Relaxed structures: P21/m Nb2Se3(10-1) on Fm-3m YN(100)

1 cell of Nb2Se3(10-1) on 3 of YN(100), with [010] along [011]; the film is strained by +4.0% and +0.1% in the plane and −1.2% along its normal. The learned potential PET-MAD placed the film on the substrate, for up to three pairs of terminations. DFT then relaxed up to 6 Å on each side of the interface, with the rest of the substrate held and the rest of the film rigid, and the same atoms of each slab alone.

The interface (30 N, 8 Nb, 12 Se and 30 Y atoms), relaxed in r2SCAN+rVV10:
80
Lattice="3.4554 0 0 0 10.3662 0 0 0 48" pbc="T T F"
Y 1.728 1.726 6.966
N 3.451 3.452 7.003
Y 1.728 5.181 6.966
N 3.451 6.907 7.003
Y 1.728 8.636 6.966
N 3.451 10.363 7.003
Y 0.003 0 9.348
N 1.723 1.727 9.33
Y 0.003 3.456 9.348
N 1.723 5.182 9.33
Y 0.003 6.911 9.348
N 1.723 8.638 9.33
N 0 0 11.8
Y 1.728 1.728 11.8
N 0 3.455 11.8
Y 1.728 5.183 11.8
N 0 6.911 11.8
Y 1.728 8.639 11.8
Y 0 0 14.244
N 1.728 1.728 14.244
Y 0 3.455 14.244
N 1.728 5.183 14.244
Y 0 6.911 14.244
N 1.728 8.639 14.244
N 0 0 16.687
Y 1.728 1.728 16.687
N 0 3.455 16.687
Y 1.728 5.183 16.687
N 0 6.911 16.687
Y 1.728 8.639 16.687
Y 0 0 19.13
N 1.728 1.728 19.13
Y 0 3.455 19.13
N 1.728 5.183 19.13
Y 0 6.911 19.13
N 1.728 8.639 19.13
N 0 0 21.574
Y 1.728 1.728 21.574
N 0 3.455 21.574
Y 1.728 5.183 21.574
N 0 6.911 21.574
Y 1.728 8.639 21.574
Y 0 0 24.017
N 1.728 1.728 24.017
Y 0 3.455 24.017
N 1.728 5.183 24.017
Y 0 6.911 24.017
N 1.728 8.639 24.017
Y 1.727 1.73 26.467
N 3.455 3.456 26.462
Y 1.727 5.182 26.454
N 3.455 6.929 26.46
Y 1.727 8.648 26.48
N 3.455 10.352 26.475
N 1.727 5.195 28.739
N 1.727 1.72 28.757
Y 3.454 0.029 28.914
Y 3.454 3.46 28.891
Y 3.455 6.897 28.873
N 1.726 8.654 28.888
Se 1.72 3.49 31.626
Se 3.447 6.727 31.779
Se 3.448 0.312 31.961
Nb 1.72 8.751 32.321
Nb 1.72 5.367 33.334
Nb 3.447 2.785 33.422
Nb 3.446 9.747 34.403
Se 1.719 7.857 34.723
Se 1.719 1.415 35.091
Se 3.447 4.71 35.083
Se 3.446 9.608 37.451
Se 1.716 6.337 37.595
Se 3.447 3.241 37.765
Nb 1.72 1.322 38.044
Nb 1.717 8.284 39.21
Nb 3.442 5.785 39.389
Nb 3.44 2.361 40.088
Se 1.714 0.497 40.538
Se 1.719 4.288 40.867
Se 3.444 7.724 41.036

The strained slab of P21/m Nb2Se3(10-1) alone (8 Nb and 12 Se atoms), relaxed in r2SCAN+rVV10:
20
Lattice="3.4554 0 0 0 10.3662 0 0 0 23.04" pbc="T T F"
Se 1.715 3.462 6.8
Se 3.443 6.823 6.887
Se 3.443 0.263 7.263
Nb 1.716 8.738 7.697
Nb 1.715 5.411 8.444
Nb 3.443 2.768 8.611
Nb 3.442 9.761 9.742
Se 1.714 7.845 10.053
Se 3.443 4.744 10.208
Se 1.715 1.453 10.335
Se 3.442 9.656 12.685
Se 1.711 6.384 12.829
Se 3.442 3.289 12.999
Nb 1.715 1.369 13.278
Nb 1.712 8.332 14.444
Nb 3.437 5.832 14.623
Nb 3.436 2.409 15.322
Se 1.709 0.544 15.772
Se 1.714 4.335 16.1
Se 3.439 7.771 16.27
